Relaxed structures from a DFT study of C on Ga's site at the As core of the 30° Shockley partial in GaAs (F-43m)

They can include metastable forms and reference structures, such as a clean host or a free molecule. Learned potentials proposed many of the starting structures, and made any amorphous part.

The defect in the dipole's cell (As288CGa287, charge -1), relaxed in r2SCAN:
576
Lattice="21.4436 -19.6645 0.9696 20.3312 19.6645 -0.8532 0 0 16.0337" pbc="T T T"
As 12.497 9.403 -0.362
Ga 28.83 10.319 -0.294
As 17.191 6.116 -0.184
Ga 19.514 6.933 -0.15
Ga 26.491 6.993 -0.202
As 19.492 9.389 -0.16
As 26.498 9.461 -0.199
Ga 14.832 10.213 -0.233
Ga 21.812 10.205 -0.152
As 14.858 12.675 -0.205
As 21.922 2.862 -0.073
Ga 17.245 3.658 -0.12
Ga 24.23 3.692 -0.098
As 24.179 6.151 -0.15
As 21.818 12.66 -0.116
Ga 17.192 13.487 -0.128
Ga 24.134 13.471 -0.132
As 24.137 15.927 -0.059
Ga 15.175 0.356 0.049
Ga 22.026 0.406 0.042
As 17.252 15.944 -0.043
Ga 19.585 16.776 -0.013
As 12.937 -0.571 0.141
Ga 26.858 -2.855 0.233
Ga 12.916 -3.089 0.263
As 31.643 -3.584 0.394
Ga 31.623 -6.066 0.494
As 10.64 -4.173 0.637
As 8.611 -6.86 0.744
Ga 6.103 -2.912 0.753
Ga 34 -2.803 0.861
As 6.143 -0.438 0.872
Ga 3.909 0.439 0.973
As 41.226 -0.424 1.103
Ga 38.936 0.414 1.159
As 4.225 2.882 1.203
As 34.161 -0.36 1.275
Ga 6.593 3.667 1.265
C 10.196 -5.917 1.379
As 6.642 6.131 1.364
Ga 34.484 3.768 1.496
As 34.518 6.212 1.516
Ga 8.986 6.922 1.554
Ga 11.331 10.251 1.616
As 11.433 2.787 1.68
As 32.189 3.003 1.67
As 13.691 6.122 1.719
Ga 29.909 7.003 1.668
As 29.883 9.436 1.702
As 9.59 -0.644 1.794
Ga 13.742 3.662 1.795
Ga 27.679 3.688 1.848
As 27.623 6.144 1.792
Ga 16.019 6.94 1.804
As 16.004 9.398 1.785
As 22.971 9.39 1.846
Ga 18.33 10.211 1.841
Ga 25.282 10.211 1.809
As 18.43 2.851 1.908
As 25.383 2.86 1.91
Ga 20.743 3.669 1.918
As 20.683 6.122 1.862
Ga 22.997 6.939 1.853
As 18.345 12.668 1.878
As 25.247 12.655 1.869
Ga 20.668 13.485 1.9
As 23.217 -0.419 2.045
As 30.042 -0.403 1.953
Ga 25.518 0.406 2.007
As 20.71 15.942 1.985
Ga 23.027 16.771 1.972
As 16.268 -0.426 2.11
Ga 11.775 0.367 2.064
Ga 18.566 0.402 2.064
As 18.73 -16.787 2.2
Ga 21.042 -15.957 2.17
As 21.107 -13.502 2.24
Ga 14.023 -6.155 2.224
Ga 21.085 -6.139 2.245
As 21.038 -3.686 2.182
Ga 16.39 -2.878 2.202
Ga 23.35 -2.871 2.186
Ga 16.493 -12.658 2.295
Ga 23.427 -12.685 2.254
As 16.493 -10.211 2.311
As 23.449 -10.228 2.279
Ga 18.8 -9.403 2.273
Ga 25.774 -9.416 2.326
As 18.77 -6.952 2.25
As 25.766 -6.958 2.299
As 14.096 -3.709 2.3
As 28.051 -3.677 2.281
Ga 30.372 -2.817 2.319
Ga 11.817 -9.34 2.361
As 11.6 -6.84 2.367
Ga 28.092 -6.134 2.374
Ga 32.17 0.663 2.373
As 30.452 -10.264 2.48
As 32.795 -6.935 2.534
Ga 9.533 -3.028 2.464
Ga 7.219 -6.197 2.65
As 7.228 -3.755 2.716
Ga 35.138 -6.149 2.758
As 35.191 -3.691 2.843
Ga 7.502 0.403 2.754
Ga 37.547 -2.888 2.94
As 2.837 -0.426 2.983
Ga 0.553 0.419 3.039
As 37.789 -0.433 3.145
Ga 35.506 0.375 3.238
As 7.798 2.82 3.267
As 35.614 2.866 3.447
Ga 33.36 7.051 3.521
Ga 10.174 3.571 3.606
As 10.168 6.061 3.591
As 12.497 9.402 3.648
Ga 31.086 3.858 3.686
As 31.049 6.272 3.676
Ga 12.495 6.925 3.697
Ga 28.734 10.244 3.728
As 14.927 2.848 3.845
As 28.842 2.869 3.84
As 17.192 6.123 3.826
Ga 26.467 6.954 3.804
As 19.495 9.393 3.847
As 26.433 9.404 3.806
Ga 14.83 10.218 3.777
As 14.85 12.682 3.807
As 21.915 2.851 3.932
Ga 17.252 3.667 3.894
Ga 24.218 3.672 3.909
As 24.16 6.126 3.856
Ga 19.515 6.937 3.859
Ga 21.814 10.21 3.856
As 21.81 12.666 3.902
Ga 17.184 13.489 3.886
Ga 24.121 13.488 3.886
Ga 22.054 0.399 4.039
Ga 28.913 0.388 3.977
As 17.234 15.945 3.978
As 24.169 15.947 3.954
Ga 19.563 16.774 4.003
As 19.759 -0.423 4.059
As 26.627 -0.419 4.055
Ga 15.053 0.401 4.087
As 22.186 -16.783 4.168
Ga 17.577 -15.958 4.22
Ga 24.516 -15.954 4.182
As 15.229 -6.954 4.248
Ga 17.56 -6.147 4.23
As 17.56 -3.694 4.203
As 24.529 -3.692 4.214
Ga 19.865 -2.877 4.175
Ga 26.846 -2.864 4.249
As 12.732 -0.443 4.199
As 17.637 -13.501 4.281
As 24.586 -13.499 4.262
Ga 19.948 -12.682 4.251
Ga 26.921 -12.692 4.326
As 19.962 -10.226 4.273
As 26.954 -10.228 4.344
Ga 15.323 -9.397 4.316
Ga 22.278 -9.412 4.277
As 22.26 -6.957 4.255
Ga 24.581 -6.146 4.286
Ga 12.92 -2.894 4.301
As 13.003 -10.161 4.361
As 29.3 -6.934 4.404
As 31.66 -3.582 4.398
Ga 29.287 -9.409 4.456
Ga 10.652 -6.13 4.514
Ga 31.631 -6.065 4.499
As 10.62 -3.658 4.547
As 8.367 -6.978 4.641
Ga 6.155 -2.898 4.751
As 6.416 -0.435 4.832
Ga 34.041 -2.841 4.853
Ga 4.092 0.416 4.948
Ga 32.256 0.657 4.856
As 41.155 -0.425 5.132
Ga 38.867 0.416 5.201
As 4.249 2.874 5.203
As 34.38 -0.427 5.269
Ga 6.598 3.675 5.264
As 6.649 6.137 5.364
Ga 34.505 3.777 5.463
As 34.521 6.223 5.505
As 32.228 2.982 5.634
Ga 8.991 6.925 5.555
Ga 11.331 10.255 5.624
As 11.386 2.779 5.717
As 13.679 6.11 5.734
Ga 29.903 7.014 5.708
As 29.89 9.448 5.716
Ga 13.723 3.644 5.815
Ga 27.67 3.688 5.828
As 27.617 6.142 5.801
Ga 16.011 6.933 5.814
As 16.001 9.393 5.792
Ga 18.329 10.206 5.849
Ga 25.272 10.199 5.824
As 30.244 -0.346 5.946
As 18.438 2.854 5.915
As 25.374 2.856 5.919
Ga 20.749 3.669 5.927
As 20.683 6.122 5.87
Ga 22.996 6.935 5.861
As 22.962 9.386 5.858
As 25.25 12.648 5.877
As 18.342 12.663 5.888
Ga 20.662 13.485 5.915
Ga 18.59 0.404 6.039
Ga 25.479 0.402 6.045
As 20.713 15.942 5.987
Ga 23.028 16.78 5.972
As 16.301 -0.425 6.059
As 23.189 -0.425 6.072
As 18.716 -16.785 6.21
Ga 21.032 -15.955 6.181
As 21.102 -13.5 6.248
As 18.754 -6.951 6.24
Ga 21.074 -6.143 6.243
As 21.032 -3.689 6.194
Ga 16.402 -2.879 6.202
Ga 23.344 -2.876 6.197
Ga 16.497 -12.657 6.295
Ga 23.422 -12.677 6.263
As 16.49 -10.209 6.31
As 23.451 -10.222 6.285
Ga 18.799 -9.401 6.276
Ga 25.778 -9.409 6.335
As 25.776 -6.95 6.304
Ga 14.149 -6.169 6.31
As 14.113 -3.714 6.279
As 28.075 -3.658 6.285
Ga 30.401 -2.78 6.316
Ga 11.624 0.375 6.276
Ga 11.876 -9.433 6.42
As 11.858 -7 6.449
Ga 28.104 -6.121 6.379
As 30.454 -10.262 6.487
As 32.793 -6.932 6.546
Ga 7.221 -6.215 6.667
As 7.218 -3.773 6.739
Ga 9.517 -3.006 6.661
Ga 35.135 -6.146 6.779
As 35.175 -3.686 6.879
As 2.872 -0.417 6.926
Ga 37.527 -2.874 6.962
Ga 0.583 0.421 6.997
Ga 7.35 0.433 6.961
As 37.705 -0.413 7.202
As 9.514 -0.613 7.277
Ga 35.41 0.456 7.327
As 7.758 2.854 7.293
As 35.594 2.917 7.462
Ga 33.376 6.997 7.548
Ga 10.15 3.6 7.634
As 10.158 6.08 7.605
Ga 31.085 3.737 7.672
As 31.072 6.187 7.674
Ga 12.492 6.932 7.708
As 12.498 9.407 7.657
Ga 28.732 10.227 7.739
As 28.813 2.888 7.839
As 17.198 6.131 7.834
Ga 26.461 6.941 7.816
As 26.432 9.391 7.816
Ga 14.834 10.215 7.786
As 14.86 12.677 7.817
Ga 28.999 0.444 7.911
As 14.948 2.848 7.852
As 21.914 2.851 7.945
Ga 17.261 3.679 7.899
Ga 24.219 3.672 7.92
As 24.154 6.123 7.868
Ga 19.519 6.941 7.868
As 19.493 9.394 7.859
Ga 21.811 10.207 7.869
As 21.81 12.661 7.912
Ga 17.194 13.488 7.897
Ga 24.121 13.476 7.898
As 26.698 -0.409 8.031
As 17.25 15.945 7.977
As 24.137 15.932 7.96
Ga 19.582 16.777 8.009
As 19.723 -0.418 8.079
Ga 15.212 0.407 8.07
Ga 22.024 0.398 8.06
As 22.191 -16.783 8.168
Ga 17.578 -15.954 8.234
Ga 24.521 -15.955 8.182
As 17.558 -3.689 8.218
As 24.538 -3.686 8.219
Ga 19.861 -2.87 8.187
Ga 26.858 -2.857 8.249
As 12.968 -0.465 8.161
As 17.636 -13.499 8.287
As 24.588 -13.499 8.263
Ga 19.947 -12.68 8.259
Ga 26.923 -12.696 8.332
As 19.966 -10.224 8.275
Ga 15.339 -9.413 8.333
Ga 22.281 -9.409 8.284
As 15.319 -6.963 8.306
As 22.263 -6.954 8.253
Ga 17.619 -6.144 8.262
Ga 24.585 -6.142 8.288
Ga 12.986 -2.929 8.306
As 13.032 -10.225 8.415
As 26.952 -10.231 8.352
As 29.295 -6.937 8.414
As 31.643 -3.582 8.411
Ga 29.286 -9.413 8.464
Ga 10.734 -6.308 8.497
Ga 31.624 -6.065 8.511
As 10.755 -3.898 8.52
As 8.395 -7.005 8.637
Ga 6.102 -2.904 8.758
Ga 34 -2.801 8.877
As 6.142 -0.428 8.892
Ga 3.905 0.44 8.995
As 41.225 -0.423 9.122
Ga 38.936 0.415 9.177
As 4.219 2.885 9.222
As 34.163 -0.357 9.291
Ga 6.582 3.685 9.289
As 6.638 6.143 9.386
Ga 34.489 3.756 9.512
As 34.527 6.196 9.538
Ga 8.985 6.925 9.575
Ga 11.33 10.253 9.634
As 11.429 2.802 9.703
As 32.19 3.002 9.689
As 13.692 6.128 9.739
Ga 29.915 7.008 9.688
As 29.902 9.443 9.716
As 9.585 -0.631 9.802
Ga 13.744 3.669 9.816
As 27.627 6.141 9.81
Ga 16.021 6.944 9.824
As 16.006 9.402 9.805
Ga 25.283 10.204 9.835
As 18.433 2.855 9.927
As 25.384 2.859 9.928
Ga 20.746 3.671 9.937
Ga 27.681 3.686 9.867
As 20.684 6.124 9.881
Ga 22.998 6.939 9.874
As 22.971 9.391 9.868
Ga 18.334 10.214 9.863
As 18.355 12.67 9.905
As 25.283 12.655 9.88
Ga 20.682 13.485 9.936
As 30.042 -0.403 9.971
Ga 25.519 0.406 10.025
As 20.711 15.942 10.006
Ga 23.028 16.769 9.993
As 16.277 -0.422 10.128
As 23.219 -0.419 10.063
Ga 11.768 0.387 10.1
Ga 18.572 0.404 10.084
As 18.727 -16.785 10.216
Ga 21.04 -15.955 10.187
As 21.043 -3.686 10.198
Ga 16.404 -2.877 10.227
Ga 23.353 -2.871 10.203
As 21.104 -13.5 10.256
Ga 16.501 -12.671 10.308
Ga 23.425 -12.684 10.271
As 16.512 -10.226 10.319
As 23.447 -10.227 10.294
Ga 18.815 -9.407 10.285
Ga 25.773 -9.416 10.344
As 18.8 -6.955 10.26
As 25.763 -6.958 10.314
Ga 14.168 -6.174 10.329
Ga 21.105 -6.14 10.255
As 14.116 -3.716 10.32
As 28.05 -3.677 10.298
Ga 30.371 -2.817 10.336
Ga 28.089 -6.135 10.389
Ga 32.17 0.662 10.391
As 30.451 -10.261 10.499
Ga 11.895 -9.441 10.458
As 11.882 -7.008 10.493
Ga 9.568 -3.022 10.466
As 32.794 -6.934 10.552
Ga 7.261 -6.206 10.671
As 7.257 -3.761 10.703
Ga 35.136 -6.148 10.776
Ga 7.501 0.407 10.776
As 35.189 -3.689 10.861
Ga 37.546 -2.887 10.959
As 2.836 -0.428 11.005
Ga 0.552 0.42 11.058
As 37.79 -0.433 11.163
Ga 35.507 0.374 11.258
As 7.797 2.822 11.28
As 35.615 2.863 11.469
Ga 10.173 3.572 11.633
As 10.166 6.062 11.612
Ga 33.383 7.012 11.565
Ga 31.086 3.861 11.704
As 31.056 6.274 11.695
Ga 12.494 6.925 11.718
As 12.497 9.402 11.667
As 17.194 6.123 11.844
Ga 26.474 6.96 11.821
As 26.448 9.408 11.825
Ga 14.829 10.218 11.796
Ga 28.755 10.241 11.751
As 14.849 12.682 11.825
As 14.926 2.845 11.863
As 28.843 2.872 11.86
Ga 17.252 3.667 11.911
Ga 24.222 3.677 11.927
As 24.167 6.13 11.875
Ga 19.518 6.94 11.879
As 19.502 9.396 11.868
Ga 21.824 10.213 11.88
As 21.858 12.67 11.928
Ga 17.183 13.488 11.905
Ga 24.192 13.483 11.926
Ga 28.913 0.39 11.997
As 21.919 2.856 11.951
As 17.234 15.945 11.996
As 24.188 15.944 11.965
Ga 19.564 16.775 12.022
As 19.765 -0.419 12.079
As 26.628 -0.417 12.073
Ga 15.052 0.397 12.104
Ga 22.059 0.404 12.058
As 22.184 -16.782 12.186
Ga 17.577 -15.959 12.24
Ga 24.515 -15.954 12.203
As 17.579 -3.695 12.225
As 24.53 -3.691 12.232
Ga 19.875 -2.871 12.194
As 12.733 -0.454 12.216
As 17.638 -13.501 12.302
As 24.584 -13.498 12.281
Ga 19.948 -12.681 12.27
As 19.964 -10.225 12.294
Ga 15.357 -9.416 12.329
Ga 22.279 -9.41 12.296
As 15.359 -6.977 12.299
As 22.265 -6.955 12.275
Ga 17.643 -6.147 12.265
Ga 24.584 -6.145 12.305
Ga 12.938 -2.907 12.326
Ga 26.847 -2.863 12.267
Ga 26.919 -12.693 12.352
As 13.059 -10.224 12.435
As 26.951 -10.228 12.365
As 29.296 -6.934 12.422
As 31.658 -3.581 12.416
Ga 29.285 -9.409 12.475
Ga 31.628 -6.065 12.517
As 10.65 -3.718 12.537
As 8.453 -6.982 12.636
Ga 10.793 -6.212 12.558
Ga 6.176 -2.909 12.748
As 6.421 -0.448 12.844
Ga 34.039 -2.841 12.871
Ga 32.256 0.657 12.875
Ga 4.098 0.412 12.967
As 41.153 -0.424 13.15
Ga 38.866 0.418 13.219
As 4.253 2.87 13.221
As 34.38 -0.426 13.289
Ga 6.608 3.656 13.291
As 6.652 6.123 13.386
Ga 34.509 3.767 13.493
As 34.533 6.206 13.549
Ga 8.989 6.923 13.575
Ga 11.329 10.254 13.641
As 11.38 2.746 13.737
As 32.229 2.982 13.652
Ga 29.919 7.045 13.726
As 29.951 9.48 13.724
Ga 13.714 3.627 13.834
Ga 27.676 3.705 13.847
As 13.675 6.097 13.751
As 27.633 6.163 13.82
Ga 16.007 6.927 13.832
As 16 9.388 13.809
Ga 25.298 10.21 13.848
As 18.438 2.853 13.932
As 25.381 2.866 13.937
Ga 20.75 3.673 13.945
As 20.691 6.126 13.888
Ga 23.006 6.944 13.88
As 22.983 9.396 13.878
Ga 18.328 10.205 13.866
As 18.349 12.662 13.901
As 25.361 12.655 13.923
Ga 20.673 13.483 13.923
As 30.244 -0.346 13.964
As 20.72 15.941 14
Ga 23.039 16.777 13.984
As 16.298 -0.436 14.074
As 23.194 -0.419 14.09
Ga 18.586 0.402 14.057
Ga 25.483 0.411 14.063
As 18.715 -16.784 14.231
Ga 21.032 -15.954 14.2
As 21.038 -3.686 14.215
Ga 16.396 -2.89 14.219
Ga 23.348 -2.87 14.216
As 21.101 -13.499 14.268
Ga 16.502 -12.655 14.321
Ga 23.42 -12.677 14.283
As 16.498 -10.21 14.345
As 23.449 -10.221 14.306
Ga 18.804 -9.402 14.303
As 18.784 -6.951 14.286
As 25.774 -6.949 14.326
Ga 14.094 -6.237 14.257
Ga 21.093 -6.14 14.274
As 14.127 -3.767 14.278
As 28.074 -3.658 14.303
Ga 30.4 -2.78 14.334
Ga 11.612 0.329 14.301
Ga 25.776 -9.408 14.355
Ga 11.913 -9.281 14.403
Ga 28.102 -6.121 14.398
As 30.452 -10.263 14.505
As 11.815 -6.88 14.625
As 32.79 -6.933 14.562
Ga 7.375 -6.208 14.71
As 7.209 -3.779 14.748
Ga 9.549 -3.175 14.702
Ga 35.131 -6.146 14.795
As 35.175 -3.687 14.896
As 2.873 -0.42 14.94
Ga 37.526 -2.875 14.978
Ga 0.585 0.42 15.012
Ga 7.39 0.37 14.976
As 37.705 -0.415 15.219
As 9.537 -0.741 15.301
Ga 35.41 0.453 15.348
As 7.777 2.809 15.312
As 35.597 2.911 15.49
Ga 10.155 3.588 15.65
As 10.159 6.071 15.621
Ga 33.366 7.033 15.566
Ga 31.086 3.743 15.688
As 31.073 6.194 15.69
Ga 12.491 6.927 15.723
Ga 29 0.448 15.928
As 14.93 2.811 15.868
As 28.815 2.893 15.856
As 26.7 -0.406 16.048
As 19.725 -0.414 16.095
As 22.194 -16.784 16.185
Ga 24.524 -15.958 16.198
As 17.556 -3.688 16.236
As 24.539 -3.684 16.238
Ga 19.858 -2.868 16.204
Ga 17.577 -15.952 16.256
As 17.636 -13.496 16.313
As 24.589 -13.502 16.28
Ga 19.947 -12.679 16.281
Ga 26.925 -12.701 16.349
As 19.965 -10.224 16.303
Ga 22.28 -9.408 16.306
As 22.266 -6.953 16.286
As 15.287 -6.947 16.296
Ga 17.593 -6.143 16.283
Ga 24.587 -6.139 16.313
As 13.009 -10.185 16.407
As 26.953 -10.235 16.369
Ga 15.321 -9.392 16.357
As 29.295 -6.938 16.432
Ga 29.285 -9.413 16.481
